Relaxed point defects in Mg2AsN3 (Cmc21)

Each is one defect in a periodic cell, named by the atoms that it adds and removes. Nearby atoms may have rearranged, and its site needn't be the most stable one. Unless it was free, the lattice is the bulk crystal's, which may come from another functional.

One interstitial Cu atom (As12CuMg24N36, charge +3), relaxed in r2SCAN:
73
Lattice="-9.9299 0 0 -4.9649 8.6171 0 0 0 -10.073" pbc="T T T"
Mg -6.628 3.813 -10.055
Mg -3.304 3.811 -10.055
As -4.97 6.521 -10.065
Mg -11.571 6.734 -10.066
Mg -8.297 6.733 -10.067
Cu -9.929 0.1 -9.239
N -4.968 0.763 -8.252
N -8.574 0.995 -8.152
N -1.351 0.993 -8.157
N -9.931 3.676 -8.211
N -4.971 6.433 -8.222
N -6.47 3.92 -7.978
N -3.464 3.915 -7.976
N -11.42 6.838 -8.009
N -8.449 6.835 -8.007
Mg -6.616 1.892 -7.626
Mg -3.311 1.888 -7.627
Mg -11.589 4.843 -7.56
Mg -8.271 4.842 -7.558
As -9.935 7.658 -7.562
As -9.928 2.018 -7.516
As -4.966 4.713 -7.523
Mg -13.2 7.607 -7.466
Mg -6.665 7.605 -7.465
N -9.93 2.114 -5.702
N -4.964 4.979 -5.695
N -9.932 7.834 -5.717
N -6.474 1.763 -5.525
N -3.452 1.759 -5.528
N -11.418 4.686 -5.487
N -8.439 4.682 -5.487
N -13.409 7.555 -5.421
N -6.454 7.556 -5.415
As -4.964 0.936 -5.088
Mg -6.63 3.8 -5.098
Mg -3.301 3.798 -5.1
Mg -8.267 0.936 -4.955
Mg -1.663 0.937 -4.952
As -9.93 3.887 -5.046
Mg -11.577 6.685 -5.005
Mg -8.291 6.683 -5.008
As -4.966 6.696 -5.022
N -4.965 0.766 -3.239
N -9.932 3.671 -3.207
N -4.967 6.501 -3.171
N -6.464 3.969 -3.02
N -3.468 3.968 -3.02
N -11.433 6.844 -2.905
N -8.437 6.839 -2.906
N -8.425 1.104 -2.84
N -1.505 1.104 -2.837
Mg -6.54 1.983 -2.596
Mg -3.387 1.982 -2.594
As -4.966 4.758 -2.598
Mg -13.27 7.672 -2.585
Mg -6.595 7.669 -2.592
As -9.929 1.989 -2.527
Mg -11.59 4.822 -2.52
Mg -8.27 4.82 -2.52
As -9.934 7.687 -2.509
N -9.927 2.198 -0.692
N -4.966 4.913 -0.72
N -9.932 7.895 -0.673
Mg -8.164 1.099 -0.458
Mg -1.763 1.094 -0.464
N -6.391 1.87 -0.497
N -3.535 1.865 -0.496
N -11.435 4.71 -0.423
N -8.426 4.707 -0.426
N -13.523 7.639 -0.332
N -6.343 7.637 -0.337
As -4.965 0.985 -0.017
As -9.931 3.906 -0.004

One interstitial Cu atom (As12CuMg24N36, charge -1), loosely relaxed in r2SCAN:
73
Lattice="-9.9299 0 0 -4.9649 8.6171 0 0 0 -10.073" pbc="T T T"
Mg -8.313 0.919 -10.051
Mg -8.176 6.814 -10.061
Cu -10.527 3.02 -9.767
As -9.843 5.034 -9.85
N -4.982 0.759 -8.247
N -4.982 6.483 -8.244
N -8.446 1.048 -7.953
N -1.489 1.029 -7.962
N -9.968 3.644 -7.965
N -6.479 3.944 -8.014
N -3.476 3.944 -8.023
N -11.45 6.841 -7.965
N -8.406 6.865 -7.926
Mg -6.629 1.924 -7.582
Mg -3.31 1.917 -7.604
As -4.976 4.757 -7.578
Mg -13.271 7.661 -7.559
As -9.943 7.664 -7.552
As -9.929 1.901 -7.499
Mg -11.606 4.808 -7.457
Mg -8.288 4.798 -7.474
Mg -6.583 7.658 -7.509
N -4.969 4.932 -5.725
N -9.952 7.844 -5.708
N -9.941 2.031 -5.648
N -6.459 1.776 -5.513
N -3.495 1.769 -5.532
N -13.415 7.474 -5.505
N -6.451 7.475 -5.463
N -11.433 4.641 -5.388
N -8.45 4.632 -5.411
Mg -8.276 0.884 -5.084
Mg -1.681 0.892 -5.088
As -4.977 0.954 -5.058
Mg -8.305 6.666 -5.074
As -9.94 3.756 -5.002
Mg -6.621 3.77 -5.045
Mg -3.33 3.759 -5.036
As -4.961 6.648 -5.038
Mg -11.587 6.669 -5.036
N -4.982 0.771 -3.207
N -9.937 3.545 -3.182
N -4.953 6.457 -3.196
N -8.435 1.009 -3.06
N -1.542 1.013 -3.073
N -6.448 3.91 -2.987
N -3.49 3.895 -2.97
N -11.429 6.829 -2.976
N -8.467 6.825 -3.018
Mg -11.566 4.766 -2.629
Mg -8.298 4.773 -2.629
Mg -6.621 7.642 -2.595
As -9.939 7.657 -2.552
As -9.955 1.775 -2.541
Mg -6.668 1.902 -2.539
Mg -3.296 1.891 -2.527
As -4.968 4.735 -2.529
Mg -13.253 7.664 -2.523
N -9.947 1.681 -0.798
N -4.954 4.945 -0.682
N -9.927 7.875 -0.695
N -11.472 4.74 -0.601
N -8.306 4.804 -0.608
N -6.419 7.49 -0.517
N -6.482 1.794 -0.444
N -3.469 1.768 -0.434
N -13.421 7.524 -0.443
Mg -3.288 3.816 -0.052
Mg -1.671 0.802 -0.02
As -4.985 0.973 -0.022
Mg -6.648 3.822 -0.038
As -4.96 6.67 -0.028
Mg -11.654 6.764 -0.009

One interstitial Cu atom (As12CuMg24N36, charge -3), loosely relaxed in r2SCAN:
73
Lattice="-9.9299 0 0 -4.9649 8.6171 0 0 0 -10.073" pbc="T T T"
Mg -3.278 3.781 -10.065
As -9.78 4.439 -9.914
Cu -9.498 6.46 -8.962
N -4.968 0.875 -8.361
N -5.027 6.505 -8.256
N -9.888 3.637 -8.151
N -11.472 6.835 -8.2
N -1.51 1.038 -8.018
N -8.447 1.05 -7.998
N -3.499 3.942 -7.993
N -6.51 3.989 -7.983
Mg -13.248 7.648 -7.665
As -9.947 1.9 -7.622
Mg -6.611 1.927 -7.619
Mg -3.349 1.888 -7.605
As -4.984 4.79 -7.583
Mg -11.578 4.854 -7.627
Mg -6.696 7.672 -7.542
Mg -8.322 4.859 -7.4
N -8.585 6.98 -7.297
As -10.234 7.951 -7.31
N -9.961 2.056 -5.758
N -4.947 4.971 -5.739
N -13.362 7.494 -5.551
N -3.522 1.729 -5.516
N -6.45 1.774 -5.517
N -11.417 4.655 -5.539
N -6.399 7.522 -5.445
N -8.427 4.577 -5.316
Mg -8.28 0.919 -5.115
Mg -1.674 0.922 -5.09
Mg -6.559 3.757 -5.107
Mg -3.304 3.756 -5.106
Mg -8.301 6.691 -5.149
As -4.915 6.688 -5.057
As -9.978 3.746 -5.048
As -5.006 0.951 -4.89
Mg -11.637 6.606 -4.881
N -9.98 7.764 -4.727
N -10.034 3.549 -3.244
N -4.893 6.494 -3.214
N -1.515 1.047 -3.059
N -8.446 1.074 -3.063
N -6.359 3.941 -3.083
N -4.982 0.974 -3.024
N -3.43 3.951 -3.033
Mg -8.282 4.644 -2.891
N -8.366 6.735 -2.876
As -9.925 7.69 -2.786
N -11.484 6.755 -2.741
Mg -6.555 7.686 -2.675
As -4.913 4.76 -2.567
As -9.957 1.838 -2.459
Mg -6.691 1.993 -2.473
Mg -3.258 1.961 -2.496
Mg -11.549 4.721 -2.473
Mg -13.251 7.729 -2.499
N -8.309 4.35 -0.875
Mg -8.165 6.478 -0.82
N -9.973 1.937 -0.715
N -4.933 4.953 -0.701
N -9.859 7.857 -0.743
N -6.467 1.786 -0.452
N -3.448 1.821 -0.462
N -11.459 4.602 -0.47
N -6.456 7.502 -0.532
N -13.454 7.566 -0.444
Mg -11.608 6.699 -0.292
As -4.941 0.941 -0.092
Mg -1.651 0.916 -0.049
Mg -8.326 0.992 -0.023
Mg -6.608 3.773 -0.022
As -4.984 6.697 -0.048

One interstitial Cu atom (As12CuMg24N36, charge -2, atomic moments summing to 0.7 μB), loosely relaxed in r2SCAN:
73
Lattice="-9.9299 0 0 -4.9649 8.6171 0 0 0 -10.073" pbc="T T T"
Mg -8.324 0.942 -10.033
Mg -1.64 0.851 -10.047
As -9.78 5.109 -9.977
Cu -10.538 3.082 -9.695
N -4.995 0.762 -8.249
N -4.982 6.468 -8.248
N -6.502 3.945 -7.993
N -3.493 3.933 -8.007
N -11.444 6.818 -7.963
N -8.459 1.009 -7.93
N -1.506 0.955 -7.908
N -8.412 6.858 -7.938
N -10.028 3.522 -7.846
Mg -6.654 1.913 -7.59
Mg -3.304 1.901 -7.609
As -4.99 4.749 -7.573
Mg -13.266 7.635 -7.566
As -9.943 7.658 -7.571
Mg -11.584 4.77 -7.495
Mg -8.386 4.754 -7.548
Mg -6.593 7.609 -7.502
As -9.955 1.83 -7.428
N -4.972 4.927 -5.722
N -9.955 7.846 -5.72
N -9.939 1.964 -5.571
N -6.468 1.769 -5.524
N -3.498 1.765 -5.534
N -13.415 7.458 -5.506
N -6.457 7.453 -5.453
N -11.439 4.627 -5.391
N -8.468 4.62 -5.438
Mg -8.266 0.86 -5.054
Mg -1.697 0.868 -5.067
As -4.982 0.957 -5.061
Mg -6.634 3.768 -5.087
Mg -3.331 3.754 -5.05
Mg -11.582 6.652 -5.059
Mg -8.318 6.651 -5.1
As -9.95 3.727 -5.014
As -4.962 6.64 -5.032
N -4.987 0.797 -3.212
N -9.928 3.555 -3.187
N -4.946 6.462 -3.188
N -8.429 1.004 -3.03
N -1.539 1.019 -3.049
N -6.428 3.913 -3.039
N -3.489 3.898 -2.99
N -11.424 6.84 -3
N -8.467 6.858 -3.048
Mg -8.274 4.791 -2.676
Mg -11.565 4.77 -2.624
As -9.94 7.678 -2.566
Mg -6.618 7.65 -2.583
As -9.949 1.793 -2.518
Mg -6.677 1.928 -2.522
Mg -3.286 1.905 -2.508
As -4.963 4.733 -2.536
Mg -13.241 7.662 -2.504
N -9.935 1.755 -0.775
N -8.188 4.858 -0.701
N -4.943 4.951 -0.687
N -9.938 7.945 -0.726
N -11.503 4.732 -0.614
N -6.399 7.535 -0.506
N -6.493 1.837 -0.426
N -3.461 1.795 -0.412
N -13.4 7.531 -0.424
As -4.99 1.01 -0.027
Mg -6.642 3.846 -0.023
Mg -3.271 3.824 -0.031
Mg -11.611 6.747 -0.025
As -4.953 6.681 -0.032
Mg -8.184 6.853 -0.035

One interstitial Cu atom (As12CuMg24N36, atomic moments summing to 0.7 μB), relaxed in r2SCAN:
73
Lattice="-9.9299 0 0 -4.9649 8.6171 0 0 0 -10.073" pbc="T T T"
As -9.822 4.635 -9.807
Cu -11.094 2.84 -9.639
N -4.959 0.758 -8.241
N -4.98 6.509 -8.244
N -1.465 1.163 -8.115
N -8.423 1.078 -7.983
N -9.879 3.762 -8.035
N -6.468 3.957 -8.003
N -3.49 3.959 -8.016
N -11.416 6.833 -7.996
N -8.407 6.85 -7.988
Mg -6.599 1.932 -7.582
Mg -3.312 1.939 -7.593
As -4.978 4.788 -7.562
Mg -13.245 7.677 -7.581
As -9.922 7.662 -7.563
Mg -6.59 7.734 -7.574
As -9.881 1.944 -7.547
Mg -11.624 4.839 -7.463
Mg -8.211 4.86 -7.408
N -9.936 2.079 -5.704
N -4.969 4.959 -5.716
N -9.93 7.839 -5.717
N -6.442 1.778 -5.513
N -3.47 1.772 -5.513
N -13.398 7.503 -5.517
N -6.439 7.53 -5.501
N -11.43 4.656 -5.417
N -8.436 4.655 -5.369
Mg -8.271 0.909 -5.072
As -4.963 0.949 -5.057
As -4.952 6.684 -5.059
Mg -1.654 0.924 -5.022
As -9.944 3.792 -4.998
Mg -6.603 3.769 -5.035
Mg -3.322 3.779 -5.026
Mg -11.579 6.678 -5.022
Mg -8.282 6.696 -5.048
N -4.976 0.755 -3.208
N -9.958 3.566 -3.178
N -4.95 6.47 -3.217
N -8.433 1.033 -3.036
N -1.52 1.01 -2.988
N -6.442 3.911 -2.981
N -11.425 6.808 -2.951
N -8.46 6.812 -2.995
N -3.477 3.914 -2.948
Mg -8.294 4.765 -2.658
Mg -11.567 4.769 -2.56
Mg -6.611 7.611 -2.609
As -9.932 1.816 -2.486
Mg -6.646 1.901 -2.531
Mg -3.308 1.9 -2.54
As -4.968 4.75 -2.538
As -9.934 7.647 -2.543
Mg -13.25 7.67 -2.524
N -9.929 1.827 -0.734
N -4.977 4.946 -0.691
N -9.921 7.84 -0.686
N -8.324 4.693 -0.601
N -3.467 1.759 -0.455
N -11.498 4.706 -0.471
N -6.449 7.404 -0.536
N -6.457 1.776 -0.44
N -13.419 7.517 -0.441
Mg -1.667 0.71 -0.234
Mg -8.305 0.928 -0.009
As -4.97 0.943 -0.017
Mg -6.62 3.787 -0.016
Mg -3.412 3.811 -0.042
Mg -11.621 6.736 -0.006
Mg -8.235 6.718 -0.029
As -4.958 6.658 -0.027

One interstitial Cu atom (As12CuMg24N36, charge +2, atomic moments summing to 0.8 μB), loosely relaxed in r2SCAN:
73
Lattice="-9.9299 0 0 -4.9649 8.6171 0 0 0 -10.073" pbc="T T T"
Mg -6.601 3.811 -10.07
Mg -8.262 6.68 -10.059
As -4.912 0.974 -10.046
Cu -2.292 2.856 -9.036
N -10.017 3.633 -8.258
N -4.931 0.762 -8.209
N -4.911 6.463 -8.249
N -1.532 1.173 -8.123
N -8.448 1.069 -8.011
N -6.432 3.934 -8.007
N -11.398 6.828 -8.033
N -8.428 6.821 -7.991
N -3.421 3.861 -7.759
Mg -6.594 7.688 -7.664
As -9.913 1.912 -7.565
Mg -6.6 1.919 -7.588
Mg -8.269 4.808 -7.602
As -9.916 7.645 -7.563
Mg -13.216 7.663 -7.574
As -4.951 4.758 -7.548
Mg -11.565 4.897 -7.421
Mg -3.407 1.799 -7.247
N -9.946 2.091 -5.727
N -4.97 4.99 -5.711
N -9.909 7.846 -5.709
N -6.423 7.573 -5.567
N -6.421 1.783 -5.517
N -8.439 4.65 -5.542
N -13.371 7.527 -5.501
N -11.402 4.688 -5.357
N -3.439 1.764 -5.224
Mg -8.251 0.927 -5.077
Mg -6.626 3.794 -5.101
Mg -8.246 6.678 -5.093
As -4.953 6.726 -5.096
As -4.992 0.921 -4.985
As -9.898 3.821 -5.045
Mg -3.324 3.84 -5.045
Mg -11.553 6.717 -4.994
Mg -1.584 0.894 -4.947
N -5.009 0.744 -3.151
N -9.872 3.602 -3.208
N -4.975 6.53 -3.248
N -8.392 1.051 -3
N -6.481 3.939 -3.033
N -8.429 6.827 -2.991
N -1.432 1.041 -2.859
N -3.495 3.974 -2.892
N -11.394 6.821 -2.911
Mg -3.294 1.889 -2.781
Mg -11.502 4.806 -2.684
As -5.045 4.829 -2.606
As -9.848 1.896 -2.532
Mg -6.608 1.94 -2.511
Mg -8.265 4.819 -2.535
Mg -6.606 7.629 -2.513
Mg -13.231 7.664 -2.543
As -9.905 7.653 -2.5
Mg -3.387 3.899 -0.773
N -9.813 2.096 -0.693
N -5.055 5.005 -0.748
N -9.861 7.878 -0.655
N -11.415 4.582 -0.504
N -13.385 7.506 -0.466
N -6.39 1.806 -0.426
N -3.385 1.854 -0.428
N -8.419 4.681 -0.438
N -6.44 7.493 -0.425
Mg -1.547 0.858 -0.265
As -9.884 3.813 -0.056
Mg -8.213 0.899 -0.016
Mg -11.552 6.648 -0.046
As -4.941 6.681 -0.017

One interstitial O atom (As12Mg24N36O), loosely relaxed in r2SCAN:
73
Lattice="-9.9299 0 0 -4.9649 8.6171 0 0 0 -10.073" pbc="T T T"
Mg -8.306 0.951 -10.061
Mg -8.243 6.7 -10.066
O -1.438 0.369 -8.757
N -4.92 0.773 -8.254
N -4.987 6.494 -8.259
N -9.895 3.674 -8.235
N -8.422 1.107 -7.986
N -6.428 3.941 -8.034
N -3.446 3.948 -8.003
N -8.443 6.803 -7.962
N -11.413 6.851 -8.035
N -1.459 1.196 -7.557
Mg -6.575 1.936 -7.603
Mg -11.554 4.834 -7.587
Mg -8.239 4.808 -7.584
As -4.947 4.781 -7.596
Mg -13.259 7.68 -7.632
As -9.925 7.668 -7.577
As -9.804 2.025 -7.459
Mg -3.349 1.962 -7.517
Mg -6.61 7.591 -7.467
N -4.939 4.976 -5.744
N -9.938 7.869 -5.729
N -9.861 2.173 -5.638
N -6.435 1.814 -5.517
N -11.376 4.701 -5.497
N -8.393 4.679 -5.502
N -13.397 7.549 -5.545
N -3.472 1.806 -5.424
N -6.438 7.512 -5.374
Mg -8.234 0.934 -5.059
Mg -1.616 0.951 -5.103
Mg -3.279 3.836 -5.075
Mg -8.308 6.682 -5.095
As -4.913 6.681 -5.051
As -4.972 0.965 -5.046
Mg -6.586 3.818 -5.043
As -9.886 3.897 -5.018
Mg -11.585 6.705 -5.044
N -4.995 0.765 -3.205
N -9.9 3.683 -3.182
N -4.875 6.486 -3.221
N -8.418 1.093 -2.994
N -6.422 3.964 -2.958
N -3.436 3.96 -3.008
N -11.439 6.84 -2.953
N -8.484 6.819 -3.041
N -1.464 1.086 -2.916
Mg -6.598 7.601 -2.76
As -9.885 1.951 -2.551
Mg -3.338 1.955 -2.639
Mg -6.607 1.947 -2.511
Mg -11.567 4.824 -2.521
Mg -8.238 4.846 -2.507
As -4.914 4.778 -2.529
Mg -13.241 7.706 -2.494
As -9.936 7.66 -2.54
N -9.899 2.132 -0.707
N -4.884 4.953 -0.685
N -6.457 7.372 -0.717
N -9.903 7.849 -0.689
Mg -1.674 0.839 -0.516
N -3.49 1.812 -0.541
N -6.458 1.779 -0.43
N -11.391 4.677 -0.44
N -8.413 4.68 -0.441
N -13.419 7.56 -0.418
As -4.989 6.693 -0.057
As -4.943 0.963 -0.038
As -9.901 3.842 -0.024
Mg -6.579 3.815 -0.044
Mg -3.269 3.785 -0.015
Mg -11.577 6.699 -0.033

One interstitial O atom (As12Mg24N36O, charge +1, atomic moments summing to 0.8 μB), loosely relaxed in r2SCAN:
73
Lattice="-9.9299 0 0 -4.9649 8.6171 0 0 0 -10.073" pbc="T T T"
N -9.889 3.617 -8.26
N -3.697 4.112 -8.311
N -5.004 6.571 -8.264
N -4.95 0.76 -8.247
N -1.413 1.022 -8.067
N -6.506 3.941 -8.071
N -8.402 1.077 -7.993
N -11.409 6.807 -8.043
N -8.438 6.825 -7.998
As -9.9 1.9 -7.582
Mg -6.593 1.926 -7.575
Mg -8.292 4.797 -7.595
As -5.193 4.935 -7.561
Mg -13.225 7.681 -7.599
As -9.936 7.654 -7.575
Mg -6.617 7.694 -7.558
Mg -3.225 1.676 -7.524
Mg -11.327 4.866 -7.469
O -2.94 3.625 -7.295
N -4.957 4.967 -5.758
N -9.928 2.101 -5.732
N -9.941 7.833 -5.729
N -3.435 1.708 -5.454
N -6.414 1.792 -5.5
N -8.396 4.639 -5.519
N -13.384 7.522 -5.52
N -6.437 7.52 -5.487
N -11.337 4.714 -5.387
Mg -8.255 0.931 -5.085
Mg -3.256 3.767 -5.118
Mg -8.281 6.663 -5.076
As -4.938 6.714 -5.055
As -4.951 0.926 -5.038
Mg -1.6 0.911 -5.008
As -9.872 3.814 -5.027
Mg -6.603 3.78 -5.022
Mg -11.571 6.706 -5
N -4.97 0.747 -3.196
N -9.871 3.612 -3.194
N -4.941 6.498 -3.221
N -8.418 1.056 -3.001
N -1.455 1.067 -2.95
N -6.445 3.944 -2.963
N -3.466 3.929 -2.97
N -8.447 6.814 -3.002
N -11.422 6.829 -2.935
Mg -3.299 1.893 -2.583
Mg -11.535 4.797 -2.615
As -4.955 4.781 -2.556
Mg -6.618 7.661 -2.572
As -9.888 1.895 -2.533
Mg -6.606 1.915 -2.544
Mg -8.262 4.818 -2.526
As -9.921 7.648 -2.527
Mg -13.233 7.683 -2.52
N -9.883 2.096 -0.69
N -4.965 4.994 -0.707
N -9.912 7.846 -0.68
N -6.434 1.788 -0.459
N -3.456 1.775 -0.468
N -11.389 4.649 -0.498
N -8.433 4.675 -0.458
N -6.466 7.528 -0.503
N -13.405 7.539 -0.44
Mg -3.289 3.8 -0.297
Mg -1.618 0.927 -0.072
Mg -6.618 3.802 -0.091
Mg -11.571 6.659 -0.062
As -4.98 6.721 -0.065
Mg -8.253 0.934 -0.001
As -4.949 0.951 -0.032
As -9.909 3.818 -0.037
Mg -8.276 6.682 -0.02

One interstitial O atom (As24Mg48N72O, charge -2), relaxed in r2SCAN:
145
Lattice="-9.9299 5.7448 -5.0365 9.9299 5.7448 -5.0365 0 -11.4895 -5.0365" pbc="T T T"
N 0 -2.096 -13.233
N 0.001 3.436 -13.215
N -3.48 -1.803 -13.026
N 3.481 -1.803 -13.026
N -1.513 0.982 -12.981
N 1.514 0.981 -12.981
Mg -1.665 -0.991 -12.566
Mg 1.666 -0.991 -12.567
As 0 1.796 -12.572
N 0 -3.666 -10.779
N -4.962 -0.785 -10.745
N 4.963 -0.785 -10.745
N 0 2.051 -10.72
N 0 7.928 -10.663
N -3.466 -3.975 -10.555
N 3.467 -3.975 -10.555
N -6.435 -3.965 -10.482
N 6.435 -3.965 -10.482
N -1.496 -1.12 -10.49
N 1.497 -1.12 -10.49
N -3.511 1.79 -10.519
N 3.511 1.79 -10.519
N -1.477 4.655 -10.539
N 1.477 4.655 -10.538
Mg -1.668 6.708 -10.209
Mg 1.668 6.708 -10.208
As -4.944 -4.8 -10.072
Mg -1.642 -4.828 -10.108
Mg 1.642 -4.828 -10.108
As 4.944 -4.801 -10.072
Mg -6.608 -1.956 -10.057
Mg -3.325 -1.972 -10.073
As 0 -1.953 -10.074
Mg 3.326 -1.973 -10.073
Mg 6.609 -1.956 -10.057
As -4.997 0.943 -10.072
Mg -1.669 0.911 -10.109
Mg 1.669 0.91 -10.109
As 4.997 0.943 -10.072
Mg -3.309 3.816 -10.124
As 0 3.801 -10.108
Mg 3.309 3.816 -10.125
Mg -8.298 -4.775 -10.049
Mg 8.298 -4.774 -10.049
As 0 9.624 -10.038
N 0 3.614 -8.252
N -4.943 -4.984 -8.217
N 4.944 -4.985 -8.217
N 0 -2.133 -8.229
N -4.946 0.753 -8.221
N 4.946 0.753 -8.221
N -5 6.52 -8.221
N 5 6.52 -8.221
N -3.501 -7.556 -8.066
N 3.502 -7.557 -8.066
N -1.491 6.824 -8.062
N 1.491 6.824 -8.062
N -1.48 -4.681 -8.044
N 1.48 -4.682 -8.044
N -6.499 -1.767 -7.971
N -3.504 -1.833 -7.99
N 3.505 -1.833 -7.99
N 6.5 -1.767 -7.971
N -1.489 1.056 -8.034
N 1.489 1.056 -8.034
N -6.449 3.972 -8.002
N -3.48 3.958 -8.025
N 3.48 3.958 -8.025
N 6.449 3.971 -8.002
N -8.355 1.252 -7.728
N 8.355 1.252 -7.728
As -4.957 -6.718 -7.565
Mg -1.659 -6.715 -7.609
Mg 1.658 -6.715 -7.609
As 4.957 -6.718 -7.565
As 0 -3.859 -7.555
Mg -6.623 -3.812 -7.568
Mg 6.623 -3.812 -7.568
Mg -1.66 -0.956 -7.582
Mg 1.661 -0.956 -7.582
Mg -8.431 -0.875 -7.624
Mg 8.431 -0.876 -7.624
Mg -3.294 1.931 -7.596
As 0 1.89 -7.594
Mg 3.293 1.931 -7.596
As -4.964 4.798 -7.569
Mg -1.641 4.811 -7.62
Mg 1.641 4.811 -7.62
As 4.964 4.798 -7.569
As 0 7.644 -7.605
Mg -3.32 7.666 -7.61
Mg 3.32 7.666 -7.61
Mg -3.277 -3.845 -7.508
Mg 3.277 -3.846 -7.508
As -4.983 -0.968 -7.549
As 4.984 -0.968 -7.549
Mg -6.537 1.986 -7.515
Mg 6.537 1.986 -7.515
N 0 -9.39 -5.694
N 0 -3.634 -5.713
N -4.946 -0.768 -5.698
N 4.947 -0.767 -5.698
N 0 2.084 -5.747
N -4.957 4.971 -5.717
N 4.957 4.971 -5.717
N -1.582 -6.975 -5.629
N 1.582 -6.975 -5.629
N -1.488 -1.08 -5.506
N 1.488 -1.081 -5.506
N -3.439 1.778 -5.521
N 3.438 1.778 -5.522
N -8.435 4.693 -5.463
N -1.484 4.65 -5.533
N 1.484 4.65 -5.533
N 8.435 4.694 -5.463
N -3.414 -3.999 -5.43
N 3.414 -3.999 -5.43
N -6.389 1.824 -5.438
N 6.388 1.824 -5.438
As 0 -1.916 -5.053
Mg -3.308 3.792 -5.085
As 0 3.806 -5.075
Mg 3.308 3.791 -5.085
As 0 -7.515 -4.969
Mg -3.289 -1.964 -5.036
Mg 3.29 -1.964 -5.036
Mg -1.633 0.926 -5.036
Mg 1.633 0.926 -5.036
As -4.918 0.962 -5.034
As 4.917 0.963 -5.034
Mg -6.614 3.83 -5.027
Mg 6.614 3.83 -5.027
Mg -1.534 -4.94 -4.885
Mg 1.534 -4.94 -4.885
O 0 -5.931 -4.004
N 0 -2.05 -3.196
N 0 3.623 -3.241
N -1.487 1.084 -2.972
N 1.487 1.084 -2.972
Mg -1.652 -0.92 -2.507
Mg 1.652 -0.92 -2.507
As 0 1.919 -2.472
Mg -3.283 1.953 -2.485
Mg 3.283 1.953 -2.485
As 0 -3.743 -2.432

One interstitial O atom (As24Mg48N72O, charge -1, atomic moments summing to 0.8 μB), loosely relaxed in r2SCAN:
145
Lattice="-9.9299 5.7448 -5.0365 9.9299 5.7448 -5.0365 0 -11.4895 -5.0365" pbc="T T T"
N -0.012 -2.096 -13.248
N -0.053 3.502 -13.23
N -3.492 -1.807 -13.045
N 3.462 -1.788 -13.021
N -1.516 1.006 -13
N 1.494 1.035 -13.013
Mg -1.675 -0.975 -12.584
Mg 1.643 -0.954 -12.587
As -0.017 1.837 -12.578
N -0.002 -3.643 -10.772
N -4.953 -0.769 -10.75
N 4.951 -0.773 -10.748
N 0.001 2.077 -10.728
N -0.052 7.903 -10.691
N 3.469 -3.964 -10.555
N 1.466 4.673 -10.567
N -6.442 -3.97 -10.504
N -3.472 -3.959 -10.53
N 6.434 -3.969 -10.5
N -1.505 -1.099 -10.508
N 1.484 -1.089 -10.512
N -3.487 1.791 -10.519
N 3.513 1.805 -10.526
N -1.5 4.647 -10.497
Mg 1.657 6.716 -10.198
Mg -8.297 -4.793 -10.068
As -4.951 -4.793 -10.066
Mg -1.644 -4.818 -10.103
Mg 1.641 -4.798 -10.113
As 4.946 -4.802 -10.086
Mg 8.274 -4.796 -10.056
Mg -6.56 -1.969 -10.072
Mg -3.319 -1.955 -10.065
Mg 3.308 -1.952 -10.095
Mg 6.577 -1.961 -10.068
As -0.006 -1.924 -10.087
Mg -1.656 0.923 -10.1
Mg 1.673 0.93 -10.099
As -4.97 0.955 -10.076
As 5 0.954 -10.081
Mg -3.326 3.806 -10.09
As 0.004 3.819 -10.096
Mg 3.293 3.828 -10.114
Mg -1.666 6.684 -10.117
As -0.018 9.606 -10.056
N -4.959 -4.973 -8.215
N 4.945 -4.986 -8.23
N -0.01 -2.105 -8.244
N -4.95 0.77 -8.224
N 4.959 0.753 -8.228
N 0.015 3.627 -8.24
N -4.971 6.524 -8.23
N 5.001 6.503 -8.216
N -3.513 -7.549 -8.053
N 3.483 -7.55 -8.031
N -1.474 -4.678 -8.028
N 1.484 -4.654 -8.033
N -3.509 -1.818 -7.986
N 3.478 -1.809 -8.007
N 6.455 -1.797 -7.982
N -6.506 -1.747 -8.006
N -1.48 1.072 -8.025
N 1.498 1.069 -8.02
N 6.45 3.942 -8.002
N -6.447 3.985 -7.997
N -3.482 3.953 -8.003
N 3.469 3.959 -8.02
N -1.497 6.824 -8.019
N 1.482 6.826 -8.049
N 8.441 1.107 -7.885
Mg 1.638 -6.681 -7.7
Mg -8.426 -0.832 -7.667
N -8.331 1.288 -7.745
As -4.973 -6.707 -7.563
Mg -1.678 -6.709 -7.599
As 4.957 -6.712 -7.57
Mg -6.632 -3.79 -7.569
As -0.001 -3.824 -7.569
Mg 3.3 -3.819 -7.553
Mg 6.612 -3.823 -7.568
As -4.991 -0.955 -7.554
As 4.961 -0.966 -7.555
Mg -1.668 -0.94 -7.579
Mg 1.65 -0.942 -7.574
Mg -3.291 1.933 -7.577
As 0.01 1.903 -7.583
Mg 3.315 1.936 -7.586
Mg 6.614 1.931 -7.575
As -4.96 4.807 -7.561
Mg -1.643 4.805 -7.601
Mg 1.646 4.819 -7.58
As 4.965 4.777 -7.569
Mg -3.32 7.677 -7.572
As -0.003 7.657 -7.59
Mg 3.32 7.671 -7.618
Mg -3.284 -3.836 -7.518
Mg 8.312 -0.948 -7.547
Mg -6.518 2.007 -7.479
N -0.015 -9.405 -5.698
N 1.558 -7.088 -5.694
N 0.018 -3.588 -5.739
N -4.963 -0.764 -5.704
N 4.948 -0.768 -5.703
N 0.005 2.096 -5.736
N -4.959 4.982 -5.711
N 4.953 4.964 -5.719
N -1.593 -6.968 -5.592
N 3.468 -3.959 -5.475
N -1.501 -1.061 -5.506
N 1.486 -1.064 -5.488
N -3.448 1.784 -5.506
N 3.462 1.79 -5.502
N 6.43 1.796 -5.486
N -8.449 4.675 -5.472
N -1.492 4.655 -5.514
N 1.483 4.664 -5.482
N 8.425 4.69 -5.471
N -3.399 -4.004 -5.434
N -6.395 1.83 -5.411
As -0.014 -1.89 -5.055
Mg -3.32 3.797 -5.076
As -0.011 3.812 -5.065
Mg 3.313 3.795 -5.069
Mg 6.611 3.807 -5.053
As -0.047 -7.617 -5.004
Mg -1.466 -4.956 -4.96
Mg -3.298 -1.964 -5.048
Mg 3.3 -1.933 -5.033
Mg -1.638 0.936 -5.043
Mg 1.644 0.938 -5.039
As -4.923 0.959 -5.023
As 4.948 0.964 -5.048
Mg -6.619 3.839 -5.02
Mg 1.65 -4.744 -4.947
O 0.324 -5.923 -4.275
N -0.032 -2.065 -3.2
N -0.019 3.621 -3.228
N -1.496 1.084 -2.974
N 1.48 1.082 -2.966
As 0.003 -3.769 -2.464
Mg -1.666 -0.918 -2.516
Mg 1.638 -0.934 -2.52
As -0.01 1.912 -2.494
Mg 3.297 1.936 -2.513
Mg -3.299 1.951 -2.501
